Relaxed structures from a DFT study of a vacancy of Al next to a vacancy of O in LaAlO3 (R-3c)

They can include metastable forms and reference structures, such as a clean host or a free molecule. Learned potentials proposed many of the starting structures, and made any amorphous part.

A periodic cell (Al31La32O95, charge -3), relaxed in DD-r2SCAN (22.6% exact exchange):
158
Lattice="0 0 -13.0462 0 -12.3347 4.3487 -10.6821 6.1673 4.3487" pbc="T T T"
Al -0.006 -6.167 -10.865
O -1.248 -7.095 -9.781
O -0.168 -4.656 -9.754
O -3.912 -2.455 -9.763
O -1.252 -2.195 -9.812
O -2.839 -0.012 -9.764
Al -5.34 -3.079 -8.688
Al -0.003 -3.09 -8.707
Al -8.013 1.545 -8.696
O -1.438 -8.595 -7.598
O -2.521 -6.149 -7.629
O -4.088 -3.968 -7.574
O -6.746 -3.692 -7.576
O -1.429 -3.702 -7.615
O -5.178 -1.52 -7.621
La -2.658 -1.532 -7.629
O -6.765 0.647 -7.585
O -1.427 0.672 -7.592
O -9.437 0.928 -7.604
O -4.093 0.928 -7.609
O -7.855 3.093 -7.645
O -9.446 5.252 -7.624
Al -0.05 -9.238 -6.538
Al -8.013 -4.622 -6.512
Al -2.67 -4.619 -6.521
Al -5.335 0 -6.521
Al -8.019 4.583 -6.542
O -1.315 -10.155 -5.463
O -3.942 -9.9 -5.453
O -6.583 -5.291 -5.471
O -1.245 -5.252 -5.459
O -9.259 -0.649 -5.461
O -3.907 -0.64 -5.461
O -9.277 3.642 -5.465
La -8.014 -7.686 -5.431
O -5.488 -7.725 -5.414
La -2.677 -7.713 -5.415
O -0.187 -7.693 -5.424
O -3.914 -5.548 -5.438
La -10.666 -3.095 -5.429
O -8.159 -3.091 -5.414
La -5.36 -3.094 -5.431
O -2.819 -3.088 -5.416
O -6.588 -0.918 -5.439
O -1.239 -0.907 -5.445
La -8.003 1.536 -5.417
O -5.483 1.515 -5.411
Al -2.68 -10.781 -4.355
Al -2.666 -1.533 -4.354
Al -5.346 -6.163 -4.342
Al -0.007 -6.16 -4.347
Al -8.015 -1.547 -4.34
Al -5.34 3.076 -4.346
O -2.53 -9.226 -3.288
O -6.759 -6.798 -3.273
O -1.447 -6.747 -3.257
O -10.573 -4.613 -3.308
O -5.174 -4.597 -3.317
La -2.681 -4.623 -3.253
O -6.758 -2.41 -3.258
O -9.451 -2.157 -3.275
O -4.088 -2.148 -3.27
O -7.87 0.026 -3.301
O -2.511 0.017 -3.288
O -6.759 2.45 -3.26
O -10.551 4.625 -3.293
La -5.334 -9.233 -3.25
O -4.097 -7.061 -3.246
O -1.424 -2.429 -3.247
La -10.676 0.003 -3.247
La -5.365 0.002 -3.249
O -9.451 2.179 -3.231
O -4.09 2.175 -3.242
La -8.029 -4.627 -3.046
Al -2.679 -7.701 -2.172
Al -5.315 -3.059 -2.197
Al -0.003 -3.078 -2.178
Al -8.013 1.536 -2.17
Al -2.669 1.541 -2.179
O -6.506 -3.925 -1.157
La -2.651 -10.782 -1.101
O -0.125 -10.799 -1.058
O -3.909 -8.654 -1.086
O -6.576 -8.399 -1.121
O -1.258 -8.354 -1.098
O -8.162 -6.312 -1.118
O -2.831 -6.184 -1.055
La -0.014 -6.181 -1.094
O -1.242 -4.009 -1.09
O -9.41 -3.72 -1.146
O -3.883 -3.718 -1.125
O -0.16 -1.555 -1.081
O -5.476 -1.528 -1.077
La -2.679 -1.541 -1.07
O -9.256 0.607 -1.083
O -3.913 0.626 -1.083
O -6.577 0.906 -1.107
La -10.662 3.094 -1.101
La -5.35 3.073 -1.095
La -10.568 -6.099 -1.027
La -5.489 -6.088 -1.015
La -8.037 -1.717 -1.007
O -8.157 3.051 -1.041
Al -2.679 -4.624 -0.001
Al -5.347 -0.006 0.003
Al -0.007 -0.001 -0.005
La -8.008 -7.56 1.031
La -10.569 -3.172 1.045
La -5.511 -3.168 1.034
O -1.424 -9.87 1.082
O -5.168 -7.724 1.083
La -2.675 -7.701 1.071
O -1.42 -5.516 1.108
O -4.073 -5.246 1.099
O -2.506 -3.074 1.068
La -0.015 -3.075 1.094
O -9.462 -0.853 1.131
O -4.107 -0.898 1.113
O -6.766 -0.597 1.102
O -1.45 -0.63 1.053
La -8.022 1.538 1.073
La -2.67 1.529 1.093
O -10.536 1.576 1.057
O -5.189 1.561 1.065
O -6.776 3.726 1.132
O -9.435 4.009 1.09
O -6.674 -5.562 1.205
O -7.93 -2.973 1.166
Al -10.664 -6.163 2.16
Al -5.315 -6.186 2.21
Al -8.029 -1.506 2.211
Al -2.68 -1.545 2.17
Al -5.349 3.083 2.178
La -8.019 -4.625 3.103
O -1.25 -11.442 3.224
O -9.253 -6.843 3.243
O -3.902 -6.815 3.244
O -9.261 2.442 3.24
O -2.824 -9.266 3.28
O -6.557 -7.114 3.317
O -5.46 -4.638 3.32
La -2.684 -4.607 3.254
O -9.278 -2.416 3.312
O -6.588 -2.17 3.28
O -8.166 0.001 3.294
La -5.337 -0.012 3.254
O -6.591 2.155 3.263
Al -2.673 -7.706 4.349
Al -8.003 -7.712 4.354
Al -10.679 -3.07 4.356
O -4.101 -8.325 5.435
La -10.66 -6.152 5.429
O -7.876 -6.154 5.422
La -5.36 -6.152 5.442
La -8.015 -1.557 5.445
O -10.55 -1.519 5.43
O -9.443 -3.956 5.481
O -9.275 -5.548 7.598

A periodic cell (Al31La32O95, charge -1), relaxed in r2SCAN:
158
Lattice="0 0 -13.1111 0 -12.3986 4.3704 -10.7375 6.1993 4.3704" pbc="T T T"
Al -0.011 -6.205 -10.915
O -2.849 0.021 -9.863
O -1.274 -7.087 -9.828
O -0.198 -4.649 -9.849
O -3.942 -2.423 -9.8
O -1.271 -2.165 -9.804
Al -5.351 -3.089 -8.729
O -1.225 0.666 -7.751
O -1.409 -8.677 -7.716
O -4.071 -4.021 -7.675
La -2.707 -1.561 -7.682
O -6.745 0.613 -7.691
O -9.48 5.226 -7.731
La -5.37 -6.194 -7.636
O -2.499 -6.206 -7.611
O -6.77 -3.766 -7.648
O -1.382 -3.696 -7.621
O -5.178 -1.578 -7.588
La -8.055 -1.545 -7.628
O -4.012 0.858 -7.625
O -7.862 3.065 -7.634
Al -0.054 -9.289 -6.569
Al -8.071 4.601 -6.568
Al -8.054 -4.649 -6.539
Al -2.684 -4.632 -6.548
Al -0.092 -0.084 -6.474
Al -5.349 -0.007 -6.546
O -1.375 -10.15 -5.529
La -8.047 -7.727 -5.461
O -5.538 -7.724 -5.498
La -2.712 -7.744 -5.466
O -0.218 -7.682 -5.515
O -3.963 -5.538 -5.468
La -10.721 -3.097 -5.455
O -8.224 -3.062 -5.517
O -2.875 -3.063 -5.501
O -6.643 -0.878 -5.46
La -8.041 1.533 -5.456
O -5.515 1.569 -5.513
O -9.34 3.656 -5.521
O -4.001 -9.924 -5.41
O -6.65 -5.281 -5.44
O -1.285 -5.235 -5.419
La -5.393 -3.116 -5.446
O -1.281 -0.897 -5.448
O -9.332 -0.62 -5.426
O -3.95 -0.602 -5.41
Al -2.672 -10.836 -4.392
Al -5.379 -6.196 -4.359
Al -0.006 -6.179 -4.378
Al -8.053 -1.561 -4.357
Al -2.698 -1.563 -4.358
Al -10.721 3.104 -4.39
Al -5.35 3.083 -4.376
La -5.361 -9.293 -3.274
O -4.087 -7.146 -3.328
O -6.783 -6.863 -3.269
O -1.405 -6.863 -3.274
O -10.588 -4.685 -3.268
O -5.188 -4.673 -3.267
La -2.703 -4.665 -3.26
O -6.773 -2.475 -3.329
O -1.424 -2.511 -3.323
O -9.464 -2.226 -3.273
O -4.099 -2.213 -3.283
La -10.719 -0.005 -3.276
La -5.393 -0.015 -3.264
O -4.074 2.13 -3.333
O -9.466 2.18 -3.303
O -6.764 2.414 -3.287
O -10.467 4.751 -3.314
O -2.505 -9.327 -3.248
O -2.502 -0.053 -3.228
O -7.899 -0.022 -3.249
La -8.064 -4.663 -3.05
Al -2.701 -7.741 -2.181
Al -5.348 -3.086 -2.205
Al -0.012 -3.092 -2.201
Al -8.051 1.534 -2.18
Al -2.68 1.532 -2.202
O -0.013 -10.801 -1.299
La -10.707 -6.188 -1.174
O -0.192 -1.515 -1.164
La -2.699 -10.822 -1.095
O -3.939 -8.669 -1.094
O -6.628 -8.398 -1.066
O -1.275 -8.37 -1.061
O -8.307 -6.325 -1.137
O -2.87 -6.182 -1.121
La -0.006 -6.196 -1.091
O -1.268 -3.997 -1.092
O -6.576 -3.919 -1.149
O -3.934 -3.71 -1.072
La -2.709 -1.558 -1.077
O -5.527 -1.504 -1.14
O -9.341 0.676 -1.093
O -3.955 0.669 -1.085
O -6.639 0.949 -1.054
La -10.715 3.051 -1.084
O -8.216 3.13 -1.128
La -5.36 3.082 -1.088
La -5.52 -6.114 -1.011
O -9.524 -3.713 -1.036
La -8.074 -1.736 -1.017
Al -2.698 -4.653 -0.001
Al -5.376 -0.015 0
Al -0.002 -0.004 -0.023
O -1.388 -10.03 1.008
La -7.967 -7.727 1.048
La -5.548 -3.19 1.036
La -10.712 -3.04 1.027
O -9.496 4.033 1.025
O -5.169 -7.819 1.144
La -2.676 -7.747 1.078
O -1.406 -5.586 1.056
O -4.095 -5.315 1.095
O -2.498 -3.132 1.131
La -0.009 -3.121 1.083
O -9.482 -0.895 1.066
O -4.105 -0.947 1.065
O -6.785 -0.67 1.091
O -1.416 -0.663 1.079
O -10.565 1.545 1.115
La -8.046 1.534 1.079
O -5.203 1.519 1.129
La -2.692 1.544 1.083
O -6.802 3.698 1.089
O -6.744 -5.665 1.19
O -7.984 -3.07 1.27
Al -5.349 -6.227 2.224
Al -2.702 -1.563 2.175
Al -8.069 -1.517 2.227
Al -5.383 3.093 2.192
O -2.835 -9.272 3.202
O -9.254 -6.725 3.154
O -8.215 0.059 3.233
O -1.273 -11.457 3.291
O -3.932 -6.809 3.312
La -7.989 -4.578 3.253
O -5.501 -4.618 3.278
La -2.697 -4.636 3.264
La -5.362 -0.002 3.263
O -6.644 2.208 3.278
O -9.328 2.511 3.291
O -6.571 -7.135 3.358
O -9.338 -2.336 3.361
O -6.635 -2.139 3.357
Al -8.03 -7.742 4.356
Al -2.673 -7.741 4.358
Al -10.715 -3.083 4.357
Al -8.041 1.558 4.36
O -9.462 -4.033 5.419
O -4.09 -8.42 5.455
La -10.723 -6.183 5.509
O -7.897 -6.224 5.484
O -10.603 -1.587 5.532
O -9.455 0.88 5.461
O -9.348 -5.544 7.621

A periodic cell (Al31La32O95, charge -2, net moment 1 μB), relaxed in r2SCAN:
158
Lattice="0 0 -13.1111 0 -12.3986 4.3704 -10.7375 6.1993 4.3704" pbc="T T T"
Al -0.008 -6.2 -10.917
O -1.252 -7.131 -9.828
O -0.191 -4.672 -9.81
O -3.927 -2.464 -9.806
O -1.252 -2.179 -9.842
O -2.863 -0.004 -9.822
Al -5.362 -3.092 -8.731
O -1.442 -8.659 -7.656
O -2.511 -6.181 -7.655
La -2.694 -1.549 -7.672
O -1.368 0.657 -7.663
O -7.873 3.1 -7.672
O -9.498 5.256 -7.68
La -5.381 -6.188 -7.638
O -4.106 -4.003 -7.627
O -6.793 -3.721 -7.639
O -1.424 -3.689 -7.636
La -8.057 -1.556 -7.635
O -5.19 -1.541 -7.639
O -6.789 0.632 -7.641
O -9.484 0.929 -7.645
O -4.084 0.922 -7.635
Al -0.051 -9.286 -6.571
Al -2.685 -4.638 -6.55
Al -8.065 4.606 -6.572
Al -8.056 -4.647 -6.544
Al -5.359 -0.001 -6.55
Al -0.048 -0.047 -6.513
O -1.326 -10.208 -5.501
O -3.965 -9.933 -5.459
O -5.536 -7.755 -5.453
La -8.053 -7.725 -5.459
O -0.209 -7.722 -5.464
O -3.937 -5.58 -5.468
O -6.62 -5.299 -5.487
O -1.255 -5.259 -5.469
La -10.72 -3.105 -5.457
O -8.217 -3.093 -5.467
La -5.391 -3.113 -5.453
O -2.861 -3.098 -5.453
O -6.621 -0.92 -5.462
O -1.249 -0.933 -5.458
O -9.308 -0.634 -5.472
O -3.924 -0.623 -5.467
La -8.044 1.538 -5.45
O -5.523 1.536 -5.456
O -9.323 3.642 -5.504
La -2.699 -7.75 -5.449
Al -2.683 -10.837 -4.379
Al -5.376 -6.195 -4.362
Al -0.007 -6.19 -4.371
Al -8.055 -1.555 -4.361
Al -2.689 -1.552 -4.366
Al -10.733 3.102 -4.381
Al -5.361 3.09 -4.371
La -5.362 -9.286 -3.269
O -2.508 -9.29 -3.289
O -4.114 -7.122 -3.28
O -6.799 -6.824 -3.277
O -1.443 -6.799 -3.272
La -2.698 -4.655 -3.265
O -10.601 -4.65 -3.307
O -5.185 -4.633 -3.318
O -1.442 -2.475 -3.273
O -6.797 -2.447 -3.285
O -9.496 -2.173 -3.287
O -4.117 -2.16 -3.284
La -10.728 0.001 -3.269
O -7.897 0.018 -3.3
La -5.394 -0.003 -3.264
O -2.507 -0.003 -3.284
O -9.499 2.185 -3.258
O -4.108 2.162 -3.279
O -6.796 2.471 -3.28
O -10.534 4.705 -3.319
La -8.068 -4.652 -3.05
Al -2.693 -7.742 -2.182
Al -5.343 -3.078 -2.207
Al -0.007 -3.092 -2.192
Al -8.054 1.542 -2.18
Al -2.683 1.543 -2.194
O -6.541 -3.952 -1.156
La -2.681 -10.831 -1.1
O -0.103 -10.844 -1.145
O -3.925 -8.703 -1.094
O -6.608 -8.417 -1.109
O -1.259 -8.38 -1.093
O -8.26 -6.343 -1.116
La -10.661 -6.156 -1.099
O -2.866 -6.208 -1.076
La -0.012 -6.208 -1.095
O -1.244 -4.033 -1.09
O -9.471 -3.721 -1.115
O -3.902 -3.719 -1.117
La -2.698 -1.551 -1.075
O -5.525 -1.529 -1.095
O -0.182 -1.547 -1.108
O -9.308 0.617 -1.088
O -3.934 0.631 -1.087
O -6.613 0.934 -1.099
La -10.718 3.077 -1.093
O -8.219 3.09 -1.071
La -5.368 3.087 -1.094
La -5.511 -6.119 -1.018
La -8.075 -1.723 -1.015
Al -2.694 -4.649 0
Al -5.374 -0.007 0.003
Al -0.004 0 -0.011
La -8.007 -7.658 1.037
La -5.542 -3.183 1.034
La -10.647 -3.133 1.037
O -1.425 -9.948 1.058
O -5.177 -7.776 1.101
La -2.682 -7.744 1.078
O -1.431 -5.566 1.101
O -4.108 -5.27 1.099
O -2.501 -3.099 1.09
La -0.012 -3.102 1.093
O -9.513 -0.883 1.119
O -4.126 -0.924 1.104
O -6.803 -0.608 1.102
O -1.443 -0.626 1.079
La -8.056 1.546 1.08
La -2.688 1.542 1.093
O -10.572 1.575 1.075
O -5.202 1.557 1.087
O -6.819 3.723 1.128
O -9.503 4.05 1.062
O -6.738 -5.624 1.216
O -7.965 -3.013 1.198
Al -5.345 -6.22 2.223
Al -2.697 -1.555 2.181
Al -8.069 -1.513 2.224
Al -5.38 3.098 2.191
O -9.271 -6.8 3.203
La -8.02 -4.616 3.176
O -1.256 -11.48 3.256
O -2.846 -9.302 3.268
O -6.573 -7.16 3.345
O -3.916 -6.828 3.271
O -5.504 -4.65 3.321
La -2.697 -4.633 3.268
O -9.321 -2.417 3.336
O -6.619 -2.161 3.31
O -8.223 0.018 3.289
La -5.364 -0.007 3.268
O -6.622 2.165 3.279
O -9.305 2.485 3.26
Al -8.042 -7.744 4.366
Al -2.681 -7.743 4.366
Al -10.729 -3.088 4.368
Al -8.05 1.557 4.367
O -4.12 -8.371 5.46
La -10.721 -6.18 5.483
O -7.902 -6.194 5.453
O -9.492 -4.005 5.479
O -10.594 -1.544 5.477
O -9.326 -5.577 7.629

A periodic cell (Al31La32O95, charge -3), relaxed in r2SCAN:
158
Lattice="0 0 -13.1111 0 -12.3986 4.3704 -10.7375 6.1993 4.3704" pbc="T T T"
Al -0.006 -6.199 -10.919
O -1.252 -2.2 -9.864
O -0.179 -4.684 -9.798
O -3.925 -2.478 -9.811
O -2.861 -0.015 -9.809
Al -0.003 -3.107 -8.751
Al -5.367 -3.095 -8.731
Al -8.054 1.553 -8.739
O -2.523 -6.178 -7.669
O -1.443 -3.71 -7.653
O -5.195 -1.526 -7.662
La -2.67 -1.539 -7.668
O -7.884 3.111 -7.686
O -9.5 5.272 -7.662
O -1.452 -8.648 -7.635
O -4.116 -3.996 -7.609
O -6.788 -3.701 -7.615
La -8.057 -1.565 -7.639
O -6.806 0.642 -7.62
O -1.435 0.672 -7.629
O -9.492 0.944 -7.641
O -4.119 0.943 -7.647
Al -0.052 -9.286 -6.571
Al -2.684 -4.643 -6.553
Al -5.362 0 -6.553
Al -8.062 4.606 -6.575
Al -8.054 -4.646 -6.544
O -1.317 -10.217 -5.492
O -3.956 -9.945 -5.483
La -8.056 -7.725 -5.457
O -3.928 -5.588 -5.466
O -6.611 -5.313 -5.503
O -1.245 -5.27 -5.489
La -10.72 -3.111 -5.456
La -5.388 -3.111 -5.458
O -6.615 -0.934 -5.466
O -1.239 -0.921 -5.473
O -9.301 -0.647 -5.491
O -3.919 -0.635 -5.49
O -9.32 3.647 -5.495
O -5.526 -7.768 -5.436
La -2.692 -7.754 -5.442
O -0.199 -7.734 -5.449
O -8.209 -3.109 -5.438
O -2.844 -3.105 -5.441
La -8.045 1.542 -5.444
O -5.522 1.521 -5.435
Al -2.693 -10.836 -4.378
Al -5.375 -6.194 -4.363
Al -0.007 -6.191 -4.369
Al -8.056 -1.555 -4.361
Al -2.68 -1.54 -4.376
Al -5.367 3.091 -4.367
La -5.361 -9.28 -3.266
O -2.533 -9.27 -3.308
O -4.124 -7.103 -3.259
O -6.8 -6.82 -3.286
O -1.459 -6.772 -3.273
O -10.617 -4.636 -3.326
O -5.192 -4.617 -3.339
La -2.695 -4.646 -3.27
O -1.438 -2.45 -3.262
O -6.801 -2.429 -3.267
O -9.506 -2.158 -3.29
O -4.116 -2.146 -3.286
La -10.732 0.003 -3.263
O -7.902 0.03 -3.322
La -5.394 0.003 -3.265
O -2.513 0.019 -3.307
O -4.118 2.178 -3.256
O -6.801 2.476 -3.276
O -10.597 4.654 -3.315
O -9.507 2.185 -3.242
La -8.072 -4.651 -3.053
Al -2.694 -7.741 -2.183
Al -5.342 -3.075 -2.209
Al -0.003 -3.094 -2.189
Al -8.054 1.543 -2.18
Al -2.683 1.548 -2.191
O -6.534 -3.959 -1.161
O -0.127 -10.856 -1.065
La -2.662 -10.838 -1.108
O -3.924 -8.71 -1.092
O -6.604 -8.434 -1.129
O -1.258 -8.392 -1.108
O -8.219 -6.346 -1.119
O -2.856 -6.219 -1.057
La -0.014 -6.213 -1.099
O -1.242 -4.042 -1.096
O -9.455 -3.732 -1.147
O -3.895 -3.731 -1.135
O -0.172 -1.565 -1.084
O -5.516 -1.541 -1.077
La -2.692 -1.549 -1.076
O -9.297 0.597 -1.089
O -3.927 0.617 -1.089
O -6.604 0.917 -1.117
La -10.716 3.11 -1.107
La -5.377 3.087 -1.1
La -10.628 -6.134 -1.036
La -5.517 -6.122 -1.018
La -8.08 -1.726 -1.01
O -8.208 3.064 -1.042
Al -2.693 -4.648 -0.001
Al -5.374 -0.007 0.004
Al -0.006 -0.001 -0.006
La -8.048 -7.603 1.035
La -10.628 -3.183 1.049
La -5.544 -3.186 1.038
O -1.437 -9.912 1.085
O -5.184 -7.762 1.085
La -2.688 -7.74 1.077
O -1.435 -5.551 1.117
O -4.103 -5.261 1.103
O -2.51 -3.088 1.07
La -0.015 -3.091 1.098
O -9.519 -0.865 1.139
O -4.135 -0.91 1.122
O -6.807 -0.589 1.108
O -1.462 -0.623 1.06
La -8.063 1.547 1.079
La -2.684 1.537 1.097
O -10.58 1.586 1.059
O -5.207 1.571 1.067
O -6.818 3.739 1.142
O -9.491 4.042 1.094
O -6.717 -5.598 1.214
O -7.964 -2.989 1.169
Al -10.719 -6.197 2.171
Al -5.342 -6.218 2.222
Al -2.695 -1.554 2.181
Al -8.071 -1.513 2.223
Al -5.377 3.099 2.189
La -8.059 -4.648 3.122
O -1.251 -11.493 3.239
O -2.848 -9.317 3.298
O -6.582 -7.163 3.336
O -1.248 -7.143 3.281
O -9.293 -6.872 3.252
O -3.914 -6.843 3.257
O -5.497 -4.663 3.339
La -2.698 -4.631 3.27
O -9.319 -2.437 3.329
O -6.617 -2.174 3.294
O -8.219 0 3.313
La -5.364 -0.012 3.27
O -6.618 2.154 3.279
O -9.302 2.463 3.254
Al -8.044 -7.752 4.376
Al -2.686 -7.746 4.37
Al -10.734 -3.086 4.377
O -7.909 -6.183 5.445
O -4.129 -8.357 5.462
La -10.714 -6.182 5.455
La -5.388 -6.184 5.47
O -9.498 -3.982 5.511
O -10.597 -1.524 5.453
O -9.318 -5.587 7.634
